Relaxed surfaces of Bi4TeS5 (Cm)

Miller indices refer to the conventional cell with roughly a = 19.1 Å, b = 4.1 Å, c = 7.1 Å, beta = 97.2°. A slab's termination, or an adsorbate's site, needn't be the most stable one. Unless it was free, the lattice is the bulk crystal's, which may come from another functional.

A (010) slab (16 Bi, 20 S and 4 Te atoms), relaxed in RPBE with the first 20 atoms held:
40
Lattice="7.04 0 0 -2.4093 19.417 0 0 0 20.5716" pbc="T T F"
S 1.173 1.711 9.267
Bi 5.897 3.594 9.267
Te 3.514 5.479 9.267
S 1.144 8.175 9.267
Bi 5.842 9.622 9.267
S 3.495 11.461 9.267
Bi 1.109 13.326 9.267
S -1.202 14.745 9.267
S 3.465 17.889 9.267
Bi 1.109 19.317 9.267
S 4.699 1.753 11.304
Bi 2.314 3.617 11.304
S 0.003 5.036 11.304
S 4.669 8.181 11.304
Bi 2.314 9.608 11.304
S -0.032 11.419 11.304
Bi 4.692 13.302 11.304
Te 2.309 15.187 11.304
S -0.06 17.884 11.304
Bi 4.638 19.331 11.304
Te 2.228 14.751 6.915
S -0.005 4.797 7.23
S 4.613 8.368 7.3
S -0.129 18.04 7.332
Bi 2.264 3.593 7.363
Bi 2.341 9.599 7.425
Bi 4.702 13.25 7.417
Bi -2.374 19.31 7.433
S -0.013 11.42 7.536
S 4.676 1.753 7.57
S 1.191 1.712 13.036
S 3.471 11.461 13.002
Bi -1.169 9.601 13.138
Bi 1.137 19.307 13.147
Bi 5.906 3.542 13.154
S 1.075 8.332 13.24
Bi 1.059 13.301 13.209
S -1.209 14.505 13.342
S 3.409 18.077 13.271
Te 3.432 5.042 13.657

A (010) slab with H added as an adsorbate (16 Bi, 1 H, 20 S and 4 Te atoms, net moment 0.4 μB), relaxed in RPBE with the first 20 atoms held:
41
Lattice="7.04 0 0 -2.4093 19.417 0 0 0 20.5716" pbc="T T F"
Te 2.228 14.751 5.665
S -0.005 4.797 5.98
Bi 2.264 3.593 6.113
S 4.613 8.368 6.05
S -0.129 18.04 6.082
Bi 2.341 9.599 6.175
Bi 4.702 13.25 6.167
Bi -2.374 19.31 6.183
S 4.676 1.753 6.32
S -0.013 11.42 6.286
S 1.173 1.711 8.017
Bi 5.897 3.594 8.017
Te 3.514 5.479 8.017
S 1.144 8.175 8.017
Bi 5.842 9.622 8.017
S 3.495 11.461 8.017
Bi 1.109 13.326 8.017
S -1.202 14.745 8.017
S 3.465 17.889 8.017
Bi 1.109 19.317 8.017
Bi 0.159 0.017 10.51
Bi 2.252 3.819 10.477
S -0.096 5.105 10.495
Te 2.122 15.083 10.647
S 4.803 1.899 10.716
S 4.856 8.29 10.721
Bi 2.488 9.602 10.713
Bi 4.602 13.361 10.671
S 0.121 18.103 10.817
S 0.026 11.498 10.881
S 1.165 1.759 12.241
H 3.153 17.137 12.168
S 3.491 11.507 12.284
Bi 5.848 3.718 12.387
Bi -0.991 9.641 12.539
Bi 3.481 0.258 12.556
S 1.27 8.365 12.643
Bi 0.906 13.314 12.622
S -1.378 14.557 12.698
Te 3.333 5.161 12.84
S 3.576 18.266 12.802

A (010) slab with H added as an adsorbate (16 Bi, 1 H, 20 S and 4 Te atoms, net moment 0.3 μB), relaxed in RPBE with the first 20 atoms held:
41
Lattice="7.04 0 0 -2.4093 19.417 0 0 0 20.5716" pbc="T T F"
Te 2.228 14.751 5.665
S -0.005 4.797 5.98
Bi 2.264 3.593 6.113
S 4.613 8.368 6.05
S -0.129 18.04 6.082
Bi 2.341 9.599 6.175
Bi 4.702 13.25 6.167
Bi -2.374 19.31 6.183
S 4.676 1.753 6.32
S -0.013 11.42 6.286
S 1.173 1.711 8.017
Bi 5.897 3.594 8.017
Te 3.514 5.479 8.017
S 1.144 8.175 8.017
Bi 5.842 9.622 8.017
S 3.495 11.461 8.017
Bi 1.109 13.326 8.017
S -1.202 14.745 8.017
S 3.465 17.889 8.017
Bi 1.109 19.317 8.017
Bi 2.221 3.569 10.447
Bi -2.33 19.261 10.515
S 4.631 1.714 10.648
Te 2.133 15.063 10.617
S 0.012 17.889 10.575
S -0.147 4.897 10.698
Bi 2.494 9.594 10.739
Bi 4.608 13.362 10.663
S 4.856 8.244 10.778
S 0.036 11.451 10.89
H 3.93 6.301 12.103
S 1.205 1.732 12.219
S 3.525 11.492 12.285
Bi 1.272 19.3 12.329
S 3.546 18.037 12.476
Bi 6.032 3.414 12.564
Bi -0.977 9.638 12.563
Bi 0.919 13.312 12.6
S 1.29 8.358 12.665
S -1.361 14.541 12.698
Te 3.34 5.004 13.006

A (010) slab (16 Bi, 20 S and 4 Te atoms), relaxed in RPBE with the first 20 atoms held:
40
Lattice="7.04 0 0 -2.4093 19.417 0 0 0 20.5716" pbc="T T F"
Te 2.228 14.751 5.665
S -0.005 4.797 5.98
Bi 2.264 3.593 6.113
S 4.613 8.368 6.05
S -0.129 18.04 6.082
Bi 2.341 9.599 6.175
Bi 4.702 13.25 6.167
Bi -2.374 19.31 6.183
S 4.676 1.753 6.32
S -0.013 11.42 6.286
S 1.173 1.711 8.017
Bi 5.897 3.594 8.017
Te 3.514 5.479 8.017
S 1.144 8.175 8.017
Bi 5.842 9.622 8.017
S 3.495 11.461 8.017
Bi 1.109 13.326 8.017
S -1.202 14.745 8.017
S 3.465 17.889 8.017
Bi 1.109 19.317 8.017
S -0.156 5.028 10.627
Te 2.125 15.129 10.584
Bi 2.216 3.763 10.704
Bi 4.585 13.395 10.65
S 4.857 8.32 10.77
Bi 2.489 9.631 10.765
S 0.153 18.081 10.836
Bi -2.227 19.36 10.804
S 0.023 11.521 10.892
S 4.753 1.9 10.964
S 1.214 1.819 12.348
S 3.493 11.553 12.299
Bi 3.757 0.063 12.628
Bi 5.843 3.706 12.579
Bi -0.996 9.7 12.567
Bi 0.897 13.393 12.576
S -1.383 14.633 12.646
S 1.268 8.417 12.696
S 3.6 18.163 12.745
Te 3.312 5.197 12.982
